Relaxed structures from a DFT study of gaseous SnH2F2; name: difluorodihydridotin

They can include metastable forms and fragments. An ion may have rearranged or come apart. Learned potentials proposed many of the starting structures.

The neutral form of SnH2F2 (2 F, 2 H and 1 Sn atoms, singlet), relaxed in ωB97X-D3(BJ):
5
pbc="F F F"
Sn 0.037 -0.08 -0.124
H 0.433 -1.709 0.063
H 0.037 0.697 -1.62
F 1.186 0.92 1.031
F -1.693 0.173 0.649

The cation of SnH2F2 (2 F, 2 H and 1 Sn atoms, charge +1, doublet), relaxed in ωB97X-D3(BJ):
5
pbc="F F F"
Sn 0.034 -0.274 0.307
H 0.481 -1.835 -0.079
H 0.013 0.756 -1.719
F 1.18 1.051 0.914
F -1.708 0.303 0.577

The anion of SnH2F2 (2 F, 2 H and 1 Sn atoms, charge -1, doublet), relaxed in ωB97X-D3(BJ):
5
pbc="F F F"
Sn -0.08 0.163 0.253
H 0.368 -1.516 0.234
H -0.01 0.787 -1.368
F 1.838 0.808 0.728
F -2.116 -0.243 0.153
